Relaxed point defects in In4Sb3As (P-43m)

Each is one defect in a periodic cell, named by the atoms that it adds and removes. Nearby atoms may have rearranged, and its site needn't be the most stable one. Unless it was free, the lattice is the bulk crystal's, which may come from another functional.

Ni in place of one In atom (As6In23NiSb18, charge -1, atomic moments summing to 1.5 μB), loosely relaxed in r2SCAN+rVV10:
48
Lattice="6.413 -6.413 6.413 6.413 -6.413 -6.413 6.413 12.8261 0" pbc="T T T"
As 6.499 -6.304 -6.275
Ni 7.905 -4.943 -4.989
In 11.296 4.89 -4.896
Sb 9.444 -6.18 -3.404
Sb 6.648 -3.397 -3.413
Sb 9.623 -0.005 -3.211
Sb 6.373 3.19 -3.156
Sb 12.845 3.227 -3.223
Sb 9.632 6.43 -3.216
In 7.995 -7.858 -1.63
In 11.22 -4.907 -1.608
In 4.957 -4.817 -1.635
In 7.926 -1.611 -1.616
In 14.375 -1.547 -1.554
In 11.291 1.555 -1.561
In 7.968 4.873 -1.554
In 11.321 -11.299 -1.495
In 1.519 -1.485 -1.481
In 4.786 1.561 -1.453
Sb 9.621 -9.564 -0.046
As 6.42 -6.394 -0.012
As 12.79 -6.419 -0.01
Sb 3.252 -3.201 -0.043
Sb 9.627 -3.202 -0.015
Sb 16.015 -3.21 0.009
As 6.411 -0.038 -0.018
As 12.831 0.011 0.009
Sb 9.622 3.195 0.008
As 6.41 6.408 0.003
Sb 3.053 3.049 0.233
In 14.389 1.594 1.539
In 4.833 4.83 1.512
In 11.289 4.878 1.541
In 7.993 7.974 1.528
In 11.343 -8.031 1.595
In 7.972 -4.853 1.563
In 14.336 -4.875 1.563
In 11.282 -1.556 1.555
In 4.801 -1.483 1.59
In 7.958 1.505 1.56
Sb 9.638 -6.437 3.219
Sb 6.39 -3.184 3.219
Sb 6.407 3.201 3.202
Sb 12.83 3.234 3.231
Sb 9.639 6.425 3.219
Sb 9.607 -0.055 3.252
In 11.271 1.546 4.863
In 7.973 -1.628 4.967

Ni in place of one In atom (As6In23NiSb18, charge +1, atomic moments summing to 1.4 μB), loosely relaxed in r2SCAN+rVV10:
48
Lattice="6.413 -6.413 6.413 6.413 -6.413 -6.413 6.413 12.8261 0" pbc="T T T"
As 6.528 -6.281 -6.262
Ni 7.891 -4.945 -4.944
In 11.279 4.898 -4.882
Sb 9.49 -6.185 -3.467
Sb 6.625 -3.367 -3.454
Sb 9.624 0.012 -3.235
Sb 12.84 3.223 -3.249
Sb 9.614 6.441 -3.23
Sb 6.347 3.192 -3.131
In 7.937 -7.85 -1.645
In 11.233 -4.866 -1.612
In 4.952 -4.843 -1.645
In 7.978 -1.604 -1.625
In 11.296 1.56 -1.553
In 11.302 -11.291 -1.491
In 1.523 -1.502 -1.474
In 14.371 -1.535 -1.544
In 4.812 1.491 -1.451
In 7.969 4.871 -1.549
Sb 9.626 -9.53 -0.068
Sb 3.259 -3.211 -0.055
As 6.418 -6.38 -0.017
As 12.777 -6.393 -0.004
Sb 9.634 -3.203 -0.011
Sb 16.014 -3.2 0.01
As 6.441 -0.071 -0.023
As 12.836 0.021 0.012
Sb 9.613 3.183 0.012
As 6.407 6.403 0.003
Sb 3.044 2.993 0.267
In 14.387 1.629 1.525
In 4.866 4.841 1.547
In 11.279 4.866 1.539
In 8.004 7.963 1.524
In 11.312 -7.981 1.574
In 7.977 -4.851 1.555
In 14.324 -4.846 1.572
In 4.841 -1.523 1.554
In 11.296 -1.535 1.56
In 7.975 1.468 1.565
Sb 9.613 -6.44 3.224
Sb 6.393 -3.207 3.227
Sb 6.442 3.19 3.191
Sb 12.819 3.235 3.24
Sb 9.644 6.423 3.22
Sb 9.604 -0.089 3.294
In 11.267 1.544 4.879
In 7.906 -1.628 4.992

Ni in place of one In atom (As6In23NiSb18, charge -2, atomic moments summing to 0.8 μB), loosely relaxed in r2SCAN+rVV10:
48
Lattice="6.413 -6.413 6.413 6.413 -6.413 -6.413 6.413 12.8261 0" pbc="T T T"
As 6.574 -6.267 -6.242
Ni 7.883 -4.918 -4.895
In 11.334 4.921 -4.915
Sb 9.453 -6.201 -3.444
Sb 6.618 -3.36 -3.417
Sb 12.806 -3.209 -3.21
Sb 9.621 -0.016 -3.211
Sb 6.375 3.183 -3.171
Sb 12.844 3.229 -3.22
Sb 9.642 6.432 -3.223
In 8.033 -7.864 -1.645
In 11.21 -4.943 -1.63
In 4.951 -4.783 -1.638
In 7.883 -1.597 -1.615
In 14.384 -1.556 -1.567
In 11.286 1.554 -1.57
In 7.967 4.876 -1.571
In 11.347 -11.322 -1.459
In 1.506 -1.485 -1.464
In 4.772 1.587 -1.437
Sb 9.642 -9.557 -0.038
As 6.429 -6.394 -0.039
As 12.786 -6.424 -0.009
Sb 3.253 -3.195 -0.029
Sb 9.616 -3.21 -0.046
Sb 16.039 -3.203 0.009
As 6.396 -0.031 -0.003
As 12.831 0.003 -0.001
Sb 9.619 3.198 0.008
As 6.4 6.399 -0.003
Sb 3.011 3.004 0.254
In 14.348 -4.878 1.548
In 11.273 -1.569 1.538
In 14.4 1.588 1.518
In 4.803 4.803 1.487
In 11.297 4.887 1.533
In 7.985 7.974 1.522
In 11.326 -7.998 1.639
In 7.972 -4.859 1.553
In 4.821 -1.504 1.631
In 7.945 1.511 1.561
Sb 9.617 -6.417 3.235
Sb 6.406 -3.212 3.229
Sb 9.596 -0.064 3.242
Sb 12.843 3.231 3.214
Sb 9.646 6.437 3.218
In 11.272 1.542 4.84
In 7.983 -1.648 4.985

Ni in place of one In atom (As6In23NiSb18, atomic moments summing to 2 μB), loosely relaxed in r2SCAN+rVV10:
48
Lattice="6.413 -6.413 6.413 6.413 -6.413 -6.413 6.413 12.8261 0" pbc="T T T"
As 6.543 -6.274 -6.271
Ni 7.915 -4.923 -4.934
In 11.317 4.915 -4.875
Sb 9.442 -6.216 -3.393
Sb 6.617 -3.396 -3.404
Sb 9.609 -0.008 -3.227
Sb 6.375 3.201 -3.165
Sb 12.842 3.217 -3.223
Sb 9.628 6.434 -3.214
In 7.973 -7.881 -1.608
In 11.221 -4.892 -1.602
In 4.949 -4.841 -1.609
In 7.943 -1.605 -1.602
In 14.376 -1.551 -1.555
In 11.284 1.548 -1.561
In 7.971 4.87 -1.551
In 11.329 -11.282 -1.497
In 1.543 -1.483 -1.487
In 4.799 1.557 -1.476
Sb 9.631 -9.566 -0.041
As 6.413 -6.409 0
As 12.799 -6.414 -0.019
Sb 3.244 -3.208 -0.043
Sb 9.623 -3.208 -0.009
Sb 16.035 -3.189 0.023
As 6.398 -0.043 -0.027
As 12.838 0.013 0
Sb 9.611 3.184 0.009
As 6.403 6.401 -0.001
Sb 3.03 3.03 0.198
In 11.29 -1.538 1.548
In 7.95 1.485 1.547
In 14.39 1.6 1.539
In 4.832 4.827 1.517
In 7.988 7.964 1.531
In 11.338 -8.012 1.579
In 7.964 -4.861 1.561
In 14.333 -4.861 1.553
In 4.799 -1.5 1.574
In 11.273 4.861 1.55
Sb 9.642 -6.433 3.208
Sb 6.391 -3.182 3.208
Sb 9.613 -0.044 3.249
Sb 6.411 3.191 3.188
Sb 12.834 3.24 3.238
Sb 9.645 6.428 3.227
In 7.964 -1.612 4.94
In 11.271 1.556 4.872

Ni in place of one In atom (As6In23NiSb18, charge +2, atomic moments summing to 0.7 μB), loosely relaxed in r2SCAN+rVV10:
48
Lattice="6.413 -6.413 6.413 6.413 -6.413 -6.413 6.413 12.8261 0" pbc="T T T"
As 6.516 -6.257 -6.267
Ni 7.902 -4.963 -4.961
In 11.279 4.906 -4.887
Sb 9.47 -6.148 -3.437
Sb 6.666 -3.406 -3.445
Sb 9.642 0.017 -3.251
Sb 12.842 3.223 -3.268
Sb 9.608 6.444 -3.239
Sb 6.358 3.212 -3.136
In 7.914 -7.85 -1.636
In 4.953 -4.878 -1.635
In 11.253 -4.848 -1.592
In 8.017 -1.6 -1.621
In 11.305 1.564 -1.554
In 11.292 -11.285 -1.527
In 1.535 -1.492 -1.483
In 14.372 -1.529 -1.535
In 4.834 1.491 -1.477
In 7.977 4.876 -1.544
Sb 9.625 -9.539 -0.082
Sb 3.262 -3.2 -0.061
As 6.415 -6.387 0.004
As 12.807 -6.381 -0.005
Sb 9.649 -3.195 0.005
Sb 16.016 -3.195 0.007
As 6.461 -0.052 -0.04
As 12.84 0.031 0.007
Sb 9.62 3.184 0
As 6.413 6.408 -0.008
Sb 3.032 2.99 0.264
In 11.339 -7.996 1.526
In 4.844 -1.489 1.519
In 14.382 1.644 1.532
In 4.883 4.844 1.536
In 11.269 4.857 1.542
In 8.005 7.959 1.515
In 7.977 -4.846 1.558
In 14.335 -4.833 1.579
In 11.309 -1.514 1.563
In 7.992 1.477 1.562
Sb 9.634 -6.454 3.212
Sb 6.385 -3.179 3.219
Sb 6.45 3.193 3.181
Sb 12.814 3.245 3.243
Sb 9.632 6.417 3.209
Sb 9.619 -0.074 3.289
In 11.272 1.553 4.885
In 7.914 -1.612 4.972

Mn in place of one In atom (As6In23MnSb18, charge +4, atomic moments summing to 3.8 μB), relaxed in r2SCAN+rVV10:
48
Lattice="6.413 -6.413 6.413 6.413 -6.413 -6.413 6.413 12.8261 0" pbc="T T T"
As 6.427 -6.364 -6.379
Mn 7.898 -4.954 -4.991
In 11.291 4.915 -4.872
Sb 6.561 -3.298 -3.354
Sb 9.554 -6.267 -3.343
Sb 9.629 0.019 -3.264
Sb 12.836 3.195 -3.267
Sb 6.37 3.205 -3.171
Sb 9.592 6.429 -3.237
In 7.93 -7.891 -1.611
In 4.96 -4.881 -1.59
In 11.25 -4.858 -1.551
In 7.986 -1.561 -1.577
In 11.28 1.552 -1.552
In 11.277 -11.254 -1.529
In 1.538 -1.523 -1.495
In 14.333 -1.493 -1.514
In 4.847 1.507 -1.48
In 7.982 4.851 -1.532
Sb 9.602 -9.568 -0.052
As 6.42 -6.421 -0.003
As 12.787 -6.415 -0.013
Sb 3.247 -3.231 -0.047
Sb 9.63 -3.187 0.002
Sb 16.012 -3.204 0.017
As 6.442 -0.027 -0.022
As 12.811 0.032 0.019
Sb 9.629 3.184 0.017
As 6.432 6.377 0
Sb 3.139 3.119 0.157
In 11.291 -7.977 1.549
In 7.966 -4.864 1.541
In 4.862 -1.52 1.53
In 14.353 1.616 1.544
In 11.284 4.87 1.543
In 7.98 7.929 1.517
In 14.292 -4.87 1.553
In 11.283 -1.527 1.562
In 7.973 1.491 1.568
In 4.901 4.859 1.564
Sb 9.621 -6.432 3.212
Sb 6.403 -3.196 3.196
Sb 6.451 3.187 3.211
Sb 12.802 3.225 3.243
Sb 9.641 6.408 3.217
Sb 9.619 -0.039 3.274
In 7.917 -1.585 4.944
In 11.295 1.528 4.926

Mn in place of one In atom (As6In23MnSb18, charge +2, atomic moments summing to 2.8 μB), relaxed in r2SCAN+rVV10:
48
Lattice="6.413 -6.413 6.413 6.413 -6.413 -6.413 6.413 12.8261 0" pbc="T T T"
As 6.417 -6.396 -6.373
Mn 7.889 -4.967 -4.981
In 11.253 4.861 -4.864
Sb 9.555 -6.279 -3.319
Sb 6.562 -3.296 -3.334
Sb 9.626 0.01 -3.241
Sb 6.379 3.212 -3.156
Sb 12.833 3.207 -3.244
Sb 9.611 6.433 -3.23
In 7.922 -7.898 -1.59
In 4.931 -4.877 -1.594
In 11.262 -4.85 -1.563
In 7.997 -1.565 -1.57
In 14.364 -1.536 -1.538
In 4.848 1.514 -1.488
In 11.292 1.548 -1.543
In 17.683 1.539 -1.537
In 7.979 4.871 -1.532
In 7.947 11.29 -1.524
Sb 9.622 -9.569 -0.048
As 6.41 -6.403 0.01
As 12.803 -6.394 0.002
Sb 3.242 -3.206 -0.046
Sb 9.635 -3.199 0.009
Sb 16 -3.212 0.003
As 6.433 -0.036 -0.012
As 12.83 0.011 0.001
Sb 9.618 3.182 0.009
As 6.428 6.422 -0.011
Sb 3.134 3.125 0.155
In 11.302 -7.974 1.541
In 4.85 -1.533 1.534
In 14.372 1.598 1.53
In 4.906 4.888 1.542
In 7.991 7.966 1.527
In 7.967 -4.852 1.56
In 14.328 -4.853 1.572
In 11.301 -1.53 1.559
In 7.967 1.493 1.564
In 11.268 4.86 1.554
Sb 9.625 -6.43 3.215
Sb 6.396 -3.193 3.221
Sb 6.429 3.199 3.186
Sb 12.81 3.212 3.216
Sb 9.613 6.414 3.201
Sb 9.625 -0.042 3.257
In 7.925 -1.572 4.937
In 11.274 1.552 4.896

Mn in place of one In atom (As6In23MnSb18, atomic moments summing to 3.9 μB), loosely relaxed in r2SCAN+rVV10:
48
Lattice="6.413 -6.413 6.413 6.413 -6.413 -6.413 6.413 12.8261 0" pbc="T T T"
As 6.43 -6.395 -6.358
Mn 7.884 -4.944 -4.961
In 11.252 4.858 -4.88
Sb 9.59 -6.283 -3.365
Sb 6.539 -3.25 -3.354
Sb 9.629 0.021 -3.212
Sb 6.375 3.19 -3.154
Sb 12.838 3.222 -3.233
Sb 9.615 6.434 -3.226
In 7.968 -7.877 -1.628
In 11.26 -4.868 -1.588
In 4.924 -4.821 -1.635
In 7.969 -1.57 -1.595
In 7.973 4.872 -1.554
In 14.379 -1.539 -1.546
In 4.835 1.514 -1.47
In 17.688 1.526 -1.513
In 11.295 1.567 -1.55
In 7.926 11.281 -1.512
Sb 9.619 -9.556 -0.042
As 6.416 -6.383 -0.034
As 12.777 -6.409 0.008
Sb 3.249 -3.205 -0.037
Sb 9.625 -3.207 -0.014
Sb 16.004 -3.222 0.002
As 6.438 -0.048 0
As 12.821 0.001 0.007
Sb 9.62 3.197 0.014
As 6.42 6.418 -0.005
Sb 3.164 3.125 0.175
In 7.966 -4.861 1.542
In 14.376 1.588 1.515
In 11.286 4.884 1.533
In 7.991 7.975 1.526
In 11.267 -7.956 1.598
In 14.334 -4.868 1.562
In 4.876 -1.557 1.576
In 11.282 -1.561 1.556
In 7.974 1.503 1.567
In 4.894 4.884 1.567
Sb 9.591 -6.411 3.237
Sb 6.414 -3.229 3.236
Sb 6.439 3.203 3.205
Sb 12.814 3.21 3.205
Sb 9.624 6.422 3.204
Sb 9.609 -0.068 3.265
In 11.267 1.543 4.866
In 7.929 -1.605 4.965

Mn in place of one In atom (As6In23MnSb18, charge -2, atomic moments summing to 3.9 μB), loosely relaxed in r2SCAN+rVV10:
48
Lattice="6.413 -6.413 6.413 6.413 -6.413 -6.413 6.413 12.8261 0" pbc="T T T"
As 6.414 -6.379 -6.381
Mn 7.898 -4.973 -4.978
In 11.281 4.874 -4.882
Sb 9.534 -6.296 -3.282
Sb 6.55 -3.323 -3.309
Sb 12.811 -3.21 -3.198
Sb 9.623 -0.025 -3.194
Sb 6.411 3.206 -3.204
Sb 12.839 3.232 -3.197
Sb 9.635 6.431 -3.206
In 8.005 -7.907 -1.564
In 11.268 -4.914 -1.558
In 4.913 -4.805 -1.582
In 7.904 -1.575 -1.564
In 14.375 -1.549 -1.557
In 11.288 1.545 -1.562
In 7.963 4.881 -1.557
In 4.834 1.589 -1.506
Sb 9.634 -9.601 -0.004
As 6.416 -6.395 -0.008
As 12.816 -6.441 0.012
Sb 3.228 -3.178 -0.012
Sb 9.626 -3.206 -0.019
Sb 16.022 -3.22 0.001
As 6.396 -0.003 0.003
As 12.835 0.004 -0.001
Sb 9.62 3.199 -0.006
As 6.406 6.415 -0.004
Sb 3.119 3.117 0.104
In 11.28 -1.553 1.538
In 14.384 1.563 1.539
In 4.841 4.835 1.512
In 11.286 4.878 1.533
In 7.958 7.99 1.523
In 11.32 -8.01 1.621
In 7.97 -4.857 1.554
In 14.364 -4.894 1.558
In 4.835 -1.504 1.607
In 7.946 1.543 1.55
Sb 9.633 -6.415 3.217
Sb 6.416 -3.194 3.219
Sb 9.618 -0.013 3.205
Sb 12.83 3.223 3.203
Sb 9.611 6.425 3.191
In 11.283 1.55 4.848
In 7.933 -7.921 4.889
In 7.997 -1.581 4.912
In 11.287 7.947 4.872

Mn in place of one In atom (As6In23MnSb18, charge -1, atomic moments summing to 4.4 μB), loosely relaxed in r2SCAN+rVV10:
48
Lattice="6.413 -6.413 6.413 6.413 -6.413 -6.413 6.413 12.8261 0" pbc="T T T"
As 6.435 -6.393 -6.395
Mn 7.887 -4.938 -4.943
In 11.29 4.877 -4.89
Sb 9.54 -6.297 -3.279
Sb 6.533 -3.281 -3.277
Sb 12.814 -3.211 -3.206
Sb 9.623 -0.006 -3.202
Sb 6.41 3.204 -3.197
Sb 12.841 3.23 -3.206
Sb 9.641 6.428 -3.208
In 8.016 -7.919 -1.571
In 11.259 -4.901 -1.558
In 4.908 -4.809 -1.576
In 7.929 -1.557 -1.555
In 14.379 -1.554 -1.559
In 11.287 1.558 -1.56
In 7.975 4.875 -1.557
In 4.821 1.591 -1.51
Sb 9.636 -9.609 -0.005
As 6.416 -6.408 -0.016
As 12.817 -6.437 -0.001
Sb 3.219 -3.194 -0.007
Sb 9.622 -3.204 -0.008
Sb 16.022 -3.215 0.007
As 6.386 -0.005 -0.002
As 12.829 -0.001 -0.007
Sb 9.619 3.201 0.003
As 6.407 6.411 -0.009
Sb 3.131 3.136 0.109
In 7.96 -4.866 1.549
In 14.356 -4.887 1.55
In 11.282 -1.551 1.547
In 7.944 1.533 1.545
In 14.387 1.55 1.536
In 4.846 4.847 1.522
In 11.285 4.877 1.54
In 7.957 7.974 1.533
In 11.313 -7.997 1.605
In 4.827 -1.514 1.606
Sb 9.628 -6.412 3.21
Sb 6.411 -3.199 3.212
Sb 9.613 -0.011 3.208
Sb 12.83 3.207 3.196
Sb 9.616 6.421 3.195
In 7.944 -7.944 4.874
In 7.999 -1.588 4.903
In 11.272 1.551 4.856
In 11.293 7.942 4.873

Mn in place of one In atom (As6In23MnSb18, charge +1, atomic moments summing to 3.3 μB), loosely relaxed in r2SCAN+rVV10:
48
Lattice="6.413 -6.413 6.413 6.413 -6.413 -6.413 6.413 12.8261 0" pbc="T T T"
As 6.419 -6.373 -6.364
Mn 7.877 -4.981 -4.973
In 11.246 4.859 -4.889
Sb 9.554 -6.255 -3.33
Sb 6.577 -3.299 -3.335
Sb 9.636 0.022 -3.224
Sb 12.831 3.217 -3.249
Sb 9.609 6.43 -3.232
Sb 6.374 3.209 -3.147
In 7.925 -7.886 -1.61
In 4.922 -4.874 -1.613
In 11.274 -4.849 -1.565
In 8.003 -1.569 -1.583
In 14.368 -1.535 -1.533
In 4.844 1.512 -1.487
In 17.672 1.532 -1.55
In 11.298 1.564 -1.547
In 7.977 4.872 -1.544
In 7.938 11.29 -1.524
Sb 9.615 -9.566 -0.056
As 6.412 -6.393 0.002
As 12.804 -6.399 0.006
Sb 3.248 -3.201 -0.043
Sb 9.639 -3.2 0.012
Sb 15.997 -3.219 0
As 6.45 -0.032 -0.013
As 12.823 0.013 0.009
Sb 9.623 3.193 0.005
As 6.416 6.412 -0.009
Sb 3.125 3.101 0.181
In 11.303 -7.979 1.545
In 4.866 -1.52 1.538
In 14.369 1.604 1.534
In 11.274 4.867 1.543
In 7.988 7.964 1.521
In 7.969 -4.857 1.557
In 14.336 -4.852 1.577
In 11.292 -1.537 1.569
In 7.987 1.506 1.567
In 4.891 4.873 1.56
Sb 9.623 -6.437 3.224
Sb 6.395 -3.199 3.227
Sb 6.441 3.201 3.197
Sb 12.804 3.216 3.221
Sb 9.607 6.407 3.197
Sb 9.615 -0.057 3.269
In 7.93 -1.594 4.947
In 11.267 1.545 4.881
